Relaxed crystal structures

Ca32Ti7WN32 (P1), relaxed in r2SCANh:
{"group": "P1", "cell": {"a": 11.611, "b": 11.189, "c": 11.271, "alpha": 68.23, "beta": 83.6, "gamma": 117.51}, "sites": [["Ca", "1a", 0.5099, 0.2341, 0.8133], ["Ca", "1a", 1.0026, 0.2733, 0.6995], ["Ca", "1a", 0.6251, 0.4532, 0.4974], ["Ca", "1a", 0.8953, 0.0562, 0.0165], ["Ca", "1a", 0.8451, 0.4577, 0.6854], ["Ca", "1a", 0.6674, 0.0546, 0.8264], ["Ca", "1a", 0.0361, 0.4327, 0.9137], ["Ca", "1a", 0.4845, 0.0812, 0.6029], ["Ca", "1a", 0.2561, 0.4828, 0.0797], ["Ca", "1a", 0.7569, 0.5415, 0.94], ["Ca", "1a", 0.3728, 0.6989, 0.75], ["Ca", "1a", 0.6398, 0.3103, 0.2762], ["Ca", "1a", 0.5911, 0.7019, 0.9423], ["Ca", "1a", 0.4253, 0.3055, 0.0773], ["Ca", "1a", 0.7826, 0.679, 0.1642], ["Ca", "1a", 0.237, 0.3303, 0.8558], ["Ca", "1a", 0.0188, 0.7408, 0.3202], ["Ca", "1a", 0.4839, 0.7582, 0.1982], ["Ca", "1a", 0.1253, 0.9499, 0.9983], ["Ca", "1a", 0.3925, 0.5624, 0.5188], ["Ca", "1a", 0.3481, 0.9537, 0.192], ["Ca", "1a", 0.1571, 0.5471, 0.3324], ["Ca", "1a", 0.5255, 0.9334, 0.4129], ["Ca", "1a", 0.991, 0.5797, 0.1081], ["Ca", "1a", 0.7674, 0.9861, 0.5751], ["Ca", "1a", 0.2595, 0.0294, 0.4357], ["Ca", "1a", 0.8805, 0.2059, 0.252], ["Ca", "1a", 0.1448, 0.8148, 0.7655], ["Ca", "1a", 0.0967, 0.2087, 0.4367], ["Ca", "1a", 0.9234, 0.8106, 0.5743], ["Ca", "1a", 0.2794, 0.1816, 0.6601], ["Ca", "1a", 0.7337, 0.8337, 0.3538], ["W", "1a", 0.7109, 0.1957, 0.0446], ["Ti", "1a", 0.8045, 0.3128, 0.4748], ["Ti", "1a", 0.4648, 0.4488, 0.2979], ["Ti", "1a", 0.5541, 0.5652, 0.7202], ["Ti", "1a", 0.2101, 0.694, 0.5496], ["Ti", "1a", 0.3042, 0.8168, 0.9665], ["Ti", "1a", 0.9627, 0.9463, 0.7977], ["Ti", "1a", 0.0522, 0.065, 0.2163], ["N", "1a", 0.8188, 0.3626, 0.0729], ["N", "1a", 0.6915, 0.1441, 0.4435], ["N", "1a", 0.5542, 0.1907, 0.0182], ["N", "1a", 0.961, 0.303, 0.4982], ["N", "1a", 0.8318, 0.2391, 0.8855], ["N", "1a", 0.6801, 0.2691, 0.6393], ["N", "1a", 0.1864, 0.5089, 0.6946], ["N", "1a", 0.3257, 1.0006, 0.8234], ["N", "1a", 0.5808, 0.6212, 0.3244], ["N", "1a", 0.439, 0.3973, 0.688], ["N", "1a", 0.3045, 0.4573, 0.2898], ["N", "1a", 0.719, 0.5641, 0.7299], ["N", "1a", 0.5847, 0.4899, 0.1302], ["N", "1a", 0.4328, 0.5166, 0.8889], ["N", "1a", 0.9415, 0.7625, 0.9404], ["N", "1a", 0.0697, 0.2423, 0.0715], ["N", "1a", 0.3244, 0.8614, 0.5816], ["N", "1a", 0.1905, 0.6502, 0.9335], ["N", "1a", 0.0485, 0.7005, 0.5365], ["N", "1a", 0.4666, 0.8122, 0.9764], ["N", "1a", 0.329, 0.7373, 0.3829], ["N", "1a", 0.1861, 0.7721, 0.1347], ["N", "1a", 0.6847, 0.0158, 0.1832], ["N", "1a", 0.8303, 0.4998, 0.3293], ["N", "1a", 0.0782, 0.1147, 0.8288], ["N", "1a", 0.9347, 0.893, 0.1905], ["N", "1a", 0.7974, 0.9472, 0.7954], ["N", "1a", 0.2165, 0.0627, 0.2195], ["N", "1a", 0.0815, 0.994, 0.6283], ["N", "1a", 0.934, 0.0232, 0.384], ["N", "1a", 0.4424, 0.2688, 0.4434], ["N", "1a", 0.5769, 0.7488, 0.5768]]}

Ca32Ti7MoN32 (P1), relaxed in r2SCANh:
{"group": "P1", "cell": {"a": 11.603, "b": 11.184, "c": 11.26, "alpha": 68.39, "beta": 83.7, "gamma": 117.63}, "sites": [["Ca", "1a", 0.5099, 0.2341, 0.8133], ["Ca", "1a", 0.9906, 0.2647, 0.6948], ["Ca", "1a", 0.617, 0.4454, 0.496], ["Ca", "1a", 0.8889, 0.0521, 0.0135], ["Ca", "1a", 0.848, 0.46, 0.681], ["Ca", "1a", 0.6586, 0.0478, 0.8231], ["Ca", "1a", 0.0241, 0.4304, 0.906], ["Ca", "1a", 0.4751, 0.0743, 0.6008], ["Ca", "1a", 0.2477, 0.4777, 0.0747], ["Ca", "1a", 0.7566, 0.5345, 0.9305], ["Ca", "1a", 0.3627, 0.6923, 0.7444], ["Ca", "1a", 0.6354, 0.3073, 0.2708], ["Ca", "1a", 0.5846, 0.6962, 0.9373], ["Ca", "1a", 0.4163, 0.3051, 0.0696], ["Ca", "1a", 0.7737, 0.6731, 0.1586], ["Ca", "1a", 0.2267, 0.3258, 0.85], ["Ca", "1a", 0.0044, 0.7295, 0.3127], ["Ca", "1a", 0.4779, 0.7517, 0.195], ["Ca", "1a", 0.1172, 0.9448, 0.9924], ["Ca", "1a", 0.3816, 0.5522, 0.5132], ["Ca", "1a", 0.3305, 0.9396, 0.1901], ["Ca", "1a", 0.1483, 0.54, 0.328], ["Ca", "1a", 0.5208, 0.9203, 0.414], ["Ca", "1a", 0.9837, 0.5742, 0.1007], ["Ca", "1a", 0.7616, 0.9821, 0.5705], ["Ca", "1a", 0.24, 0.0176, 0.4388], ["Ca", "1a", 0.8744, 0.1994, 0.2493], ["Ca", "1a", 0.13, 0.8009, 0.7638], ["Ca", "1a", 0.09, 0.2019, 0.4333], ["Ca", "1a", 0.9131, 0.7993, 0.5727], ["Ca", "1a", 0.2717, 0.1723, 0.6592], ["Ca", "1a", 0.7279, 0.8258, 0.3508], ["Mo", "1a", 0.7019, 0.1852, 0.0477], ["Ti", "1a", 0.7949, 0.3053, 0.4709], ["Ti", "1a", 0.4568, 0.4405, 0.294], ["Ti", "1a", 0.5437, 0.5584, 0.715], ["Ti", "1a", 0.2032, 0.6911, 0.5393], ["Ti", "1a", 0.2979, 0.8119, 0.9625], ["Ti", "1a", 0.9538, 0.9407, 0.7942], ["Ti", "1a", 0.0468, 0.0594, 0.2133], ["N", "1a", 0.8087, 0.3478, 0.0784], ["N", "1a", 0.6795, 0.1362, 0.4393], ["N", "1a", 0.5411, 0.1815, 0.0358], ["N", "1a", 0.9516, 0.2935, 0.4913], ["N", "1a", 0.8175, 0.2294, 0.8854], ["N", "1a", 0.6749, 0.2643, 0.6356], ["N", "1a", 0.1759, 0.5041, 0.6861], ["N", "1a", 0.3217, 0.9977, 0.8215], ["N", "1a", 0.5729, 0.6116, 0.3226], ["N", "1a", 0.4288, 0.3889, 0.6846], ["N", "1a", 0.2969, 0.4507, 0.2871], ["N", "1a", 0.7055, 0.5518, 0.7238], ["N", "1a", 0.5767, 0.483, 0.1263], ["N", "1a", 0.4237, 0.513, 0.8828], ["N", "1a", 0.9326, 0.7611, 0.9391], ["N", "1a", 0.0638, 0.236, 0.0693], ["N", "1a", 0.319, 0.8612, 0.5697], ["N", "1a", 0.1869, 0.6464, 0.9282], ["N", "1a", 0.0464, 0.7018, 0.5161], ["N", "1a", 0.46, 0.807, 0.9753], ["N", "1a", 0.3257, 0.7337, 0.3755], ["N", "1a", 0.1752, 0.7641, 0.1306], ["N", "1a", 0.6786, 0.0084, 0.185], ["N", "1a", 0.8189, 0.4899, 0.3238], ["N", "1a", 0.0703, 0.1114, 0.8228], ["N", "1a", 0.9284, 0.8882, 0.1858], ["N", "1a", 0.789, 0.9426, 0.7894], ["N", "1a", 0.214, 0.0623, 0.2182], ["N", "1a", 0.072, 0.9848, 0.6257], ["N", "1a", 0.9275, 0.0154, 0.3814], ["N", "1a", 0.4328, 0.2568, 0.4374], ["N", "1a", 0.5681, 0.7428, 0.5711]]}

Ca32Ti7MoN32 (P1), relaxed in PBEsol:
{"group": "P1", "cell": {"a": 11.562, "b": 11.123, "c": 11.152, "alpha": 68.41, "beta": 83.75, "gamma": 117.74}, "sites": [["Ca", "1a", 0.5099, 0.2341, 0.8133], ["Ca", "1a", 0.9945, 0.2666, 0.6888], ["Ca", "1a", 0.6205, 0.4487, 0.4926], ["Ca", "1a", 0.8897, 0.0541, 0.0096], ["Ca", "1a", 0.8453, 0.456, 0.6802], ["Ca", "1a", 0.6611, 0.0496, 0.8233], ["Ca", "1a", 0.0289, 0.4285, 0.9047], ["Ca", "1a", 0.4798, 0.0768, 0.5988], ["Ca", "1a", 0.2582, 0.4844, 0.0681], ["Ca", "1a", 0.7516, 0.5319, 0.9337], ["Ca", "1a", 0.3695, 0.6971, 0.7429], ["Ca", "1a", 0.636, 0.308, 0.2664], ["Ca", "1a", 0.5921, 0.7018, 0.9323], ["Ca", "1a", 0.4152, 0.3038, 0.0713], ["Ca", "1a", 0.776, 0.677, 0.156], ["Ca", "1a", 0.2307, 0.3271, 0.8486], ["Ca", "1a", 0.0095, 0.7343, 0.3149], ["Ca", "1a", 0.4853, 0.7572, 0.1895], ["Ca", "1a", 0.1208, 0.948, 0.9918], ["Ca", "1a", 0.3861, 0.5554, 0.512], ["Ca", "1a", 0.3384, 0.9459, 0.1861], ["Ca", "1a", 0.1574, 0.5477, 0.3252], ["Ca", "1a", 0.524, 0.9255, 0.4079], ["Ca", "1a", 0.9838, 0.5791, 0.0978], ["Ca", "1a", 0.7635, 0.9861, 0.567], ["Ca", "1a", 0.2463, 0.019, 0.436], ["Ca", "1a", 0.8741, 0.2004, 0.246], ["Ca", "1a", 0.1357, 0.8054, 0.7605], ["Ca", "1a", 0.0952, 0.2028, 0.4302], ["Ca", "1a", 0.914, 0.8031, 0.5704], ["Ca", "1a", 0.2755, 0.1761, 0.6553], ["Ca", "1a", 0.7308, 0.8287, 0.3478], ["Mo", "1a", 0.7064, 0.191, 0.0422], ["Ti", "1a", 0.799, 0.3101, 0.4656], ["Ti", "1a", 0.4583, 0.4424, 0.2914], ["Ti", "1a", 0.5488, 0.5613, 0.7136], ["Ti", "1a", 0.207, 0.6917, 0.5404], ["Ti", "1a", 0.2994, 0.8127, 0.9616], ["Ti", "1a", 0.9579, 0.9426, 0.7906], ["Ti", "1a", 0.0494, 0.0624, 0.212], ["N", "1a", 0.8211, 0.3618, 0.0666], ["N", "1a", 0.683, 0.1409, 0.4339], ["N", "1a", 0.5454, 0.1901, 0.0324], ["N", "1a", 0.9591, 0.2995, 0.4777], ["N", "1a", 0.8285, 0.2358, 0.8785], ["N", "1a", 0.6783, 0.2661, 0.6336], ["N", "1a", 0.1826, 0.5061, 0.6853], ["N", "1a", 0.3228, 0.9983, 0.8185], ["N", "1a", 0.5741, 0.6128, 0.3214], ["N", "1a", 0.4331, 0.3914, 0.6827], ["N", "1a", 0.2977, 0.4535, 0.2814], ["N", "1a", 0.7114, 0.5538, 0.7245], ["N", "1a", 0.5796, 0.4865, 0.1228], ["N", "1a", 0.4276, 0.5154, 0.8819], ["N", "1a", 0.9351, 0.7588, 0.9356], ["N", "1a", 0.0693, 0.2446, 0.0686], ["N", "1a", 0.3235, 0.8614, 0.5714], ["N", "1a", 0.1843, 0.6439, 0.9301], ["N", "1a", 0.046, 0.7009, 0.5271], ["N", "1a", 0.4613, 0.8048, 0.971], ["N", "1a", 0.3284, 0.7362, 0.3731], ["N", "1a", 0.1776, 0.7656, 0.131], ["N", "1a", 0.6829, 0.0101, 0.18], ["N", "1a", 0.8219, 0.4946, 0.3197], ["N", "1a", 0.0745, 0.1127, 0.8207], ["N", "1a", 0.9317, 0.8912, 0.1832], ["N", "1a", 0.7951, 0.9503, 0.7837], ["N", "1a", 0.2134, 0.0577, 0.2193], ["N", "1a", 0.0777, 0.9873, 0.6221], ["N", "1a", 0.9281, 0.0179, 0.3799], ["N", "1a", 0.4357, 0.2587, 0.4354], ["N", "1a", 0.572, 0.7459, 0.569]]}

Ca32Ti7SnN32 (P1), relaxed in r2SCANh:
{"group": "P1", "cell": {"a": 11.659, "b": 11.196, "c": 11.212, "alpha": 68.24, "beta": 83.65, "gamma": 117.54}, "sites": [["Ca", "1a", 0.5099, 0.2341, 0.8133], ["Ca", "1a", 1.0009, 0.2769, 0.6836], ["Ca", "1a", 0.6187, 0.4479, 0.4905], ["Ca", "1a", 0.8909, 0.0601, 0.0081], ["Ca", "1a", 0.8433, 0.455, 0.6746], ["Ca", "1a", 0.6713, 0.0569, 0.8127], ["Ca", "1a", 0.0276, 0.4302, 0.9031], ["Ca", "1a", 0.4811, 0.0804, 0.5944], ["Ca", "1a", 0.2608, 0.4856, 0.0634], ["Ca", "1a", 0.7475, 0.5284, 0.9343], ["Ca", "1a", 0.3696, 0.6984, 0.7397], ["Ca", "1a", 0.6396, 0.3134, 0.2588], ["Ca", "1a", 0.5909, 0.7041, 0.9295], ["Ca", "1a", 0.4139, 0.3069, 0.0723], ["Ca", "1a", 0.7767, 0.6792, 0.154], ["Ca", "1a", 0.2318, 0.3306, 0.8453], ["Ca", "1a", 0.0105, 0.7349, 0.3132], ["Ca", "1a", 0.4939, 0.7696, 0.1869], ["Ca", "1a", 0.119, 0.9484, 0.9888], ["Ca", "1a", 0.39, 0.561, 0.5098], ["Ca", "1a", 0.3355, 0.9507, 0.1839], ["Ca", "1a", 0.1656, 0.5557, 0.3201], ["Ca", "1a", 0.5264, 0.9264, 0.4056], ["Ca", "1a", 0.9829, 0.5822, 0.0946], ["Ca", "1a", 0.7624, 0.9849, 0.5617], ["Ca", "1a", 0.2463, 0.0235, 0.4362], ["Ca", "1a", 0.868, 0.1977, 0.2391], ["Ca", "1a", 0.1399, 0.8109, 0.7595], ["Ca", "1a", 0.0919, 0.2036, 0.4286], ["Ca", "1a", 0.9172, 0.8061, 0.5691], ["Ca", "1a", 0.2769, 0.179, 0.6533], ["Ca", "1a", 0.7319, 0.8288, 0.3455], ["Sn", "1a", 0.7048, 0.1918, 0.0376], ["Ti", "1a", 0.7986, 0.3128, 0.4602], ["Ti", "1a", 0.4591, 0.4464, 0.2884], ["Ti", "1a", 0.5494, 0.5625, 0.7116], ["Ti", "1a", 0.2101, 0.6965, 0.5378], ["Ti", "1a", 0.3006, 0.8151, 0.9603], ["Ti", "1a", 0.9599, 0.9463, 0.7868], ["Ti", "1a", 0.0482, 0.063, 0.2114], ["N", "1a", 0.8303, 0.3775, 0.0671], ["N", "1a", 0.6841, 0.144, 0.4285], ["N", "1a", 0.5325, 0.198, 0.0339], ["N", "1a", 0.9614, 0.3097, 0.4696], ["N", "1a", 0.8386, 0.2437, 0.8589], ["N", "1a", 0.6775, 0.2669, 0.6279], ["N", "1a", 0.1893, 0.5135, 0.6809], ["N", "1a", 0.3209, 0.9976, 0.8169], ["N", "1a", 0.5735, 0.6136, 0.32], ["N", "1a", 0.4339, 0.3932, 0.6816], ["N", "1a", 0.2964, 0.451, 0.2787], ["N", "1a", 0.7129, 0.5589, 0.7186], ["N", "1a", 0.58, 0.4935, 0.1203], ["N", "1a", 0.4289, 0.5185, 0.8788], ["N", "1a", 0.9377, 0.7636, 0.931], ["N", "1a", 0.0704, 0.2477, 0.0674], ["N", "1a", 0.3247, 0.8657, 0.568], ["N", "1a", 0.1869, 0.6456, 0.93], ["N", "1a", 0.0474, 0.7001, 0.5277], ["N", "1a", 0.4652, 0.8149, 0.968], ["N", "1a", 0.3298, 0.741, 0.3705], ["N", "1a", 0.1791, 0.769, 0.1283], ["N", "1a", 0.6866, -0.0019, 0.1881], ["N", "1a", 0.8215, 0.4981, 0.3186], ["N", "1a", 0.0747, 0.116, 0.8172], ["N", "1a", 0.935, 0.8934, 0.1806], ["N", "1a", 0.796, 0.9457, 0.7768], ["N", "1a", 0.2101, 0.0606, 0.2222], ["N", "1a", 0.0806, 0.9912, 0.6196], ["N", "1a", 0.9282, 0.018, 0.3788], ["N", "1a", 0.4365, 0.2617, 0.4309], ["N", "1a", 0.5717, 0.7465, 0.5683]]}

Ca32ZrTi7N32 (P1), relaxed in r2SCANh:
{"group": "P1", "cell": {"a": 11.67, "b": 11.206, "c": 11.24, "alpha": 68.14, "beta": 83.57, "gamma": 117.44}, "sites": [["Ca", "1a", 0.5099, 0.2341, 0.8133], ["Ca", "1a", 1.0059, 0.2827, 0.6819], ["Ca", "1a", 0.6212, 0.4509, 0.4906], ["Ca", "1a", 0.8966, 0.0644, 0.0081], ["Ca", "1a", 0.8444, 0.4574, 0.6765], ["Ca", "1a", 0.6756, 0.0606, 0.8108], ["Ca", "1a", 0.0327, 0.4352, 0.9023], ["Ca", "1a", 0.4846, 0.0834, 0.5945], ["Ca", "1a", 0.2641, 0.4879, 0.0637], ["Ca", "1a", 0.7534, 0.5387, 0.933], ["Ca", "1a", 0.3729, 0.7018, 0.7396], ["Ca", "1a", 0.6443, 0.3191, 0.2606], ["Ca", "1a", 0.5927, 0.7071, 0.9302], ["Ca", "1a", 0.4176, 0.3094, 0.0717], ["Ca", "1a", 0.7799, 0.6836, 0.1542], ["Ca", "1a", 0.2358, 0.3343, 0.8452], ["Ca", "1a", 0.0122, 0.7361, 0.3142], ["Ca", "1a", 0.4981, 0.7754, 0.1871], ["Ca", "1a", 0.1222, 0.9517, 0.9883], ["Ca", "1a", 0.3939, 0.5653, 0.5101], ["Ca", "1a", 0.3357, 0.9532, 0.1853], ["Ca", "1a", 0.17, 0.5594, 0.3195], ["Ca", "1a", 0.53, 0.9303, 0.4057], ["Ca", "1a", 0.9863, 0.5862, 0.0951], ["Ca", "1a", 0.7647, 0.9861, 0.5627], ["Ca", "1a", 0.2514, 0.0288, 0.4367], ["Ca", "1a", 0.8737, 0.2027, 0.2417], ["Ca", "1a", 0.1441, 0.8152, 0.7598], ["Ca", "1a", 0.0952, 0.2067, 0.4284], ["Ca", "1a", 0.9227, 0.8106, 0.5679], ["Ca", "1a", 0.2801, 0.1831, 0.6529], ["Ca", "1a", 0.7346, 0.8311, 0.3472], ["Zr", "1a", 0.7061, 0.1954, 0.0374], ["Ti", "1a", 0.8021, 0.3163, 0.4607], ["Ti", "1a", 0.4625, 0.4503, 0.2882], ["Ti", "1a", 0.5528, 0.5662, 0.7119], ["Ti", "1a", 0.2129, 0.6994, 0.5383], ["Ti", "1a", 0.3036, 0.8182, 0.9606], ["Ti", "1a", 0.9635, 0.9502, 0.7867], ["Ti", "1a", 0.0513, 0.0663, 0.2123], ["N", "1a", 0.8292, 0.3771, 0.0676], ["N", "1a", 0.6876, 0.1473, 0.4301], ["N", "1a", 0.5307, 0.1951, 0.0291], ["N", "1a", 0.9653, 0.3136, 0.4686], ["N", "1a", 0.8388, 0.2458, 0.8606], ["N", "1a", 0.6808, 0.2709, 0.6271], ["N", "1a", 0.1925, 0.5165, 0.682], ["N", "1a", 0.3227, 0.9994, 0.8163], ["N", "1a", 0.5766, 0.6174, 0.3196], ["N", "1a", 0.4376, 0.3971, 0.6813], ["N", "1a", 0.2997, 0.4539, 0.2785], ["N", "1a", 0.7176, 0.5662, 0.7185], ["N", "1a", 0.5838, 0.4972, 0.1203], ["N", "1a", 0.432, 0.5219, 0.8789], ["N", "1a", 0.9419, 0.768, 0.9314], ["N", "1a", 0.074, 0.2512, 0.0676], ["N", "1a", 0.3273, 0.8689, 0.5683], ["N", "1a", 0.1892, 0.6478, 0.9315], ["N", "1a", 0.0498, 0.7011, 0.5281], ["N", "1a", 0.4685, 0.819, 0.9676], ["N", "1a", 0.3321, 0.7431, 0.3717], ["N", "1a", 0.1819, 0.7724, 0.1283], ["N", "1a", 0.688, 0.004, 0.1898], ["N", "1a", 0.8244, 0.5013, 0.3182], ["N", "1a", 0.0779, 0.12, 0.817], ["N", "1a", 0.9386, 0.8969, 0.1811], ["N", "1a", 0.799, 0.9475, 0.7772], ["N", "1a", 0.2125, 0.0651, 0.2255], ["N", "1a", 0.0842, 0.995, 0.6198], ["N", "1a", 0.9306, 0.0215, 0.379], ["N", "1a", 0.4404, 0.2659, 0.4312], ["N", "1a", 0.574, 0.7495, 0.5691]]}

Ca32HfTi7N32 (P1), relaxed in r2SCANh:
{"group": "P1", "cell": {"a": 11.663, "b": 11.2, "c": 11.234, "alpha": 68.18, "beta": 83.6, "gamma": 117.48}, "sites": [["Ca", "1a", 0.5099, 0.2341, 0.8133], ["Ca", "1a", 1.003, 0.2798, 0.6828], ["Ca", "1a", 0.6204, 0.4501, 0.4905], ["Ca", "1a", 0.8949, 0.0628, 0.0082], ["Ca", "1a", 0.8435, 0.4562, 0.6771], ["Ca", "1a", 0.6729, 0.0588, 0.8123], ["Ca", "1a", 0.0315, 0.4336, 0.9026], ["Ca", "1a", 0.4834, 0.0824, 0.5946], ["Ca", "1a", 0.2638, 0.4877, 0.0635], ["Ca", "1a", 0.7514, 0.5354, 0.9335], ["Ca", "1a", 0.3719, 0.7008, 0.7397], ["Ca", "1a", 0.6427, 0.317, 0.2605], ["Ca", "1a", 0.5924, 0.706, 0.9299], ["Ca", "1a", 0.4166, 0.3079, 0.0715], ["Ca", "1a", 0.7788, 0.6821, 0.1544], ["Ca", "1a", 0.2346, 0.3332, 0.8451], ["Ca", "1a", 0.0119, 0.7359, 0.314], ["Ca", "1a", 0.4968, 0.7739, 0.1869], ["Ca", "1a", 0.1212, 0.9505, 0.9887], ["Ca", "1a", 0.3923, 0.5638, 0.51], ["Ca", "1a", 0.3364, 0.9526, 0.1843], ["Ca", "1a", 0.1684, 0.5579, 0.3198], ["Ca", "1a", 0.5288, 0.9294, 0.4054], ["Ca", "1a", 0.9848, 0.5846, 0.0951], ["Ca", "1a", 0.7641, 0.9859, 0.5628], ["Ca", "1a", 0.2496, 0.0268, 0.4367], ["Ca", "1a", 0.873, 0.2019, 0.2418], ["Ca", "1a", 0.1425, 0.8137, 0.7597], ["Ca", "1a", 0.0945, 0.2056, 0.4286], ["Ca", "1a", 0.9208, 0.8091, 0.5682], ["Ca", "1a", 0.279, 0.1817, 0.6531], ["Ca", "1a", 0.7334, 0.8307, 0.3466], ["Hf", "1a", 0.7061, 0.1947, 0.0377], ["Ti", "1a", 0.801, 0.3152, 0.4608], ["Ti", "1a", 0.4613, 0.4489, 0.2883], ["Ti", "1a", 0.5517, 0.5652, 0.7117], ["Ti", "1a", 0.2116, 0.698, 0.5385], ["Ti", "1a", 0.3022, 0.8167, 0.9607], ["Ti", "1a", 0.9622, 0.9489, 0.787], ["Ti", "1a", 0.0504, 0.0652, 0.212], ["N", "1a", 0.8279, 0.3746, 0.068], ["N", "1a", 0.6863, 0.1461, 0.4303], ["N", "1a", 0.5324, 0.1953, 0.029], ["N", "1a", 0.9641, 0.3118, 0.4688], ["N", "1a", 0.8363, 0.2441, 0.8623], ["N", "1a", 0.6799, 0.2699, 0.6274], ["N", "1a", 0.1907, 0.5149, 0.682], ["N", "1a", 0.3221, 0.9985, 0.8166], ["N", "1a", 0.5757, 0.6164, 0.3195], ["N", "1a", 0.4364, 0.3959, 0.6812], ["N", "1a", 0.2986, 0.4528, 0.2788], ["N", "1a", 0.7161, 0.5644, 0.7187], ["N", "1a", 0.5824, 0.4955, 0.1204], ["N", "1a", 0.4311, 0.5207, 0.8788], ["N", "1a", 0.9402, 0.7662, 0.9314], ["N", "1a", 0.0734, 0.2501, 0.0677], ["N", "1a", 0.3262, 0.8676, 0.5684], ["N", "1a", 0.1876, 0.6465, 0.9313], ["N", "1a", 0.0486, 0.7004, 0.5285], ["N", "1a", 0.4665, 0.8159, 0.9679], ["N", "1a", 0.3308, 0.7419, 0.3716], ["N", "1a", 0.1809, 0.771, 0.1283], ["N", "1a", 0.6868, 0.0041, 0.1886], ["N", "1a", 0.8235, 0.5002, 0.3182], ["N", "1a", 0.0767, 0.1186, 0.8174], ["N", "1a", 0.9372, 0.8957, 0.181], ["N", "1a", 0.7981, 0.9477, 0.7775], ["N", "1a", 0.2118, 0.0631, 0.2247], ["N", "1a", 0.0828, 0.9936, 0.62], ["N", "1a", 0.9299, 0.0205, 0.3789], ["N", "1a", 0.439, 0.2645, 0.4313], ["N", "1a", 0.5732, 0.7487, 0.5688]]}

Ca32Ti7NbN32 (P1), relaxed in r2SCANh:
{"group": "P1", "cell": {"a": 11.631, "b": 11.19, "c": 11.253, "alpha": 68.18, "beta": 83.57, "gamma": 117.46}, "sites": [["Ca", "1a", 0.5099, 0.2341, 0.8133], ["Ca", "1a", 1.0023, 0.2772, 0.6921], ["Ca", "1a", 0.6244, 0.4541, 0.4957], ["Ca", "1a", 0.8961, 0.0624, 0.0148], ["Ca", "1a", 0.8433, 0.4582, 0.6875], ["Ca", "1a", 0.6692, 0.0582, 0.8261], ["Ca", "1a", 0.0353, 0.4349, 0.9102], ["Ca", "1a", 0.4862, 0.0834, 0.6011], ["Ca", "1a", 0.268, 0.4886, 0.0715], ["Ca", "1a", 0.7574, 0.5421, 0.9395], ["Ca", "1a", 0.3746, 0.7018, 0.7483], ["Ca", "1a", 0.6405, 0.3138, 0.272], ["Ca", "1a", 0.5961, 0.7074, 0.9373], ["Ca", "1a", 0.4269, 0.3071, 0.0761], ["Ca", "1a", 0.7818, 0.6832, 0.1626], ["Ca", "1a", 0.2376, 0.3339, 0.8534], ["Ca", "1a", 0.018, 0.7412, 0.3201], ["Ca", "1a", 0.4941, 0.7702, 0.195], ["Ca", "1a", 0.1258, 0.9533, 0.9973], ["Ca", "1a", 0.3948, 0.566, 0.5181], ["Ca", "1a", 0.3483, 0.9593, 0.1911], ["Ca", "1a", 0.1688, 0.5589, 0.3295], ["Ca", "1a", 0.5271, 0.9361, 0.4104], ["Ca", "1a", 0.9873, 0.5862, 0.1035], ["Ca", "1a", 0.7676, 0.9884, 0.5722], ["Ca", "1a", 0.2626, 0.0327, 0.4356], ["Ca", "1a", 0.8764, 0.2046, 0.2504], ["Ca", "1a", 0.146, 0.8166, 0.766], ["Ca", "1a", 0.0995, 0.208, 0.4354], ["Ca", "1a", 0.9267, 0.8135, 0.5727], ["Ca", "1a", 0.281, 0.184, 0.6594], ["Ca", "1a", 0.7345, 0.8347, 0.3535], ["Nb", "1a", 0.7103, 0.1982, 0.0441], ["Ti", "1a", 0.8055, 0.317, 0.4694], ["Ti", "1a", 0.4643, 0.4518, 0.2958], ["Ti", "1a", 0.5555, 0.568, 0.719], ["Ti", "1a", 0.2117, 0.6963, 0.549], ["Ti", "1a", 0.3036, 0.8162, 0.969], ["Ti", "1a", 0.9649, 0.9507, 0.7956], ["Ti", "1a", 0.0526, 0.0682, 0.2169], ["N", "1a", 0.8251, 0.3712, 0.0737], ["N", "1a", 0.6918, 0.1478, 0.44], ["N", "1a", 0.5486, 0.1959, 0.0172], ["N", "1a", 0.9678, 0.3115, 0.4779], ["N", "1a", 0.8365, 0.2439, 0.8782], ["N", "1a", 0.6836, 0.2717, 0.6362], ["N", "1a", 0.1898, 0.5118, 0.6918], ["N", "1a", 0.3251, 0.999, 0.8235], ["N", "1a", 0.5799, 0.622, 0.3243], ["N", "1a", 0.4402, 0.3991, 0.6876], ["N", "1a", 0.3023, 0.4573, 0.2857], ["N", "1a", 0.7215, 0.5713, 0.7271], ["N", "1a", 0.585, 0.4952, 0.1282], ["N", "1a", 0.4343, 0.5203, 0.8875], ["N", "1a", 0.9426, 0.7669, 0.9401], ["N", "1a", 0.0727, 0.2515, 0.0744], ["N", "1a", 0.3243, 0.8625, 0.5831], ["N", "1a", 0.187, 0.6449, 0.9416], ["N", "1a", 0.0489, 0.6992, 0.5362], ["N", "1a", 0.4667, 0.8123, 0.9759], ["N", "1a", 0.3319, 0.7412, 0.3817], ["N", "1a", 0.1852, 0.7731, 0.1361], ["N", "1a", 0.6878, 0.0125, 0.1878], ["N", "1a", 0.8288, 0.5021, 0.3254], ["N", "1a", 0.0798, 0.1195, 0.8263], ["N", "1a", 0.9375, 0.8976, 0.1883], ["N", "1a", 0.8014, 0.9543, 0.7893], ["N", "1a", 0.2156, 0.0662, 0.2225], ["N", "1a", 0.0845, 0.996, 0.6278], ["N", "1a", 0.9333, 0.0243, 0.3845], ["N", "1a", 0.4423, 0.2714, 0.4418], ["N", "1a", 0.5764, 0.7512, 0.5766]]}
